Relaxed structures: In0.1875Al0.0625Ga0.75Sb/In0.5Al0.5Sb on In0.375Al0.625Sb(001)

Each layer is strained to the substrate's lattice, and an alloy is one quasirandom cell.

A superlattice of the two layers (Al13Ga18In17Sb48), relaxed in r2SCAN:
96
Lattice="8.9095 0 0 0 8.9095 0 0 0 37.3952" pbc="T T T"
Ga 4.443 0.009 0.745
Ga 0.014 4.443 0.733
Ga 4.448 4.448 0.734
In 0.012 8.904 0.733
Sb 6.673 4.367 2.19
Sb 6.593 0.093 2.286
Sb 2.247 4.469 2.25
Sb 2.315 8.895 2.346
Ga 2.261 2.256 3.783
Ga 6.647 2.261 3.801
Ga 2.273 6.653 3.808
In 6.651 6.654 3.805
Sb 0.003 2.307 5.234
Sb 4.448 2.243 5.344
Sb 0.096 6.6 5.317
Sb 4.372 6.674 5.431
In 0.012 0.019 6.863
Ga 4.432 0.021 6.878
Al 0.016 4.436 6.858
Ga 4.433 4.438 6.868
Sb 6.658 4.454 8.342
Sb 2.246 4.44 8.371
Sb 6.593 8.908 8.437
Sb 2.308 0.009 8.467
Ga 2.26 2.256 9.887
Ga 6.645 2.257 9.88
Ga 2.261 6.649 9.897
Ga 6.644 6.65 9.89
Sb 0.01 2.307 11.301
Sb 8.908 6.594 11.332
Sb 4.439 2.239 11.407
Sb 4.453 6.67 11.441
In 0.016 0.012 12.905
Ga 4.432 0.021 12.913
Ga 0.021 4.431 12.888
Ga 4.439 4.435 12.909
Sb 6.679 4.368 14.341
Sb 6.59 0.095 14.441
Sb 2.238 4.446 14.426
Sb 2.312 0.007 14.524
Ga 2.257 2.256 15.986
Ga 6.653 2.263 15.958
Ga 2.264 6.653 15.953
In 6.654 6.655 15.954
Sb 8.894 2.3 17.423
Sb 4.472 2.251 17.518
Sb 0.096 6.609 17.475
Sb 4.366 6.667 17.574
Al 4.454 0.009 19.03
Al 0 4.448 19.02
In 8.906 0.009 19.062
Al 4.453 4.45 19.057
Sb 2.219 4.431 20.513
Sb 6.689 4.531 20.543
Sb 2.33 0.025 20.614
Sb 6.576 8.835 20.645
In 6.653 2.26 22.221
In 2.259 6.651 22.224
Al 6.652 6.651 22.184
In 2.264 2.263 22.271
Sb 8.807 6.681 23.745
Sb 4.562 6.583 23.845
Sb 8.9 2.226 23.876
Sb 4.472 2.324 23.977
Al 4.493 4.493 25.5
In 8.873 4.494 25.499
In 4.493 8.872 25.493
In 8.869 8.868 25.497
Sb 2.321 4.556 27.042
Sb 6.587 4.461 27.148
Sb 2.227 8.814 27.137
Sb 6.681 0 27.244
In 2.259 2.258 28.68
Al 6.653 2.257 28.684
Al 2.258 6.655 28.677
Al 6.656 6.657 28.68
Sb 8.908 6.582 30.126
Sb 8.814 2.325 30.232
Sb 4.461 6.687 30.223
Sb 4.554 2.221 30.328
Al 4.486 4.489 31.761
Al 8.873 4.492 31.779
Al 4.493 8.874 31.791
In 8.875 8.873 31.764
Sb 2.238 4.475 33.193
Sb 6.663 4.564 33.324
Sb 2.308 8.894 33.3
Sb 6.603 8.803 33.429
In 2.262 2.266 34.905
In 6.65 2.261 34.952
In 2.26 6.646 34.97
Al 6.65 6.646 35.006
Sb 8.836 6.58 36.543
Sb 0.025 2.318 36.561
Sb 4.526 6.675 36.645
Sb 4.43 2.233 36.66
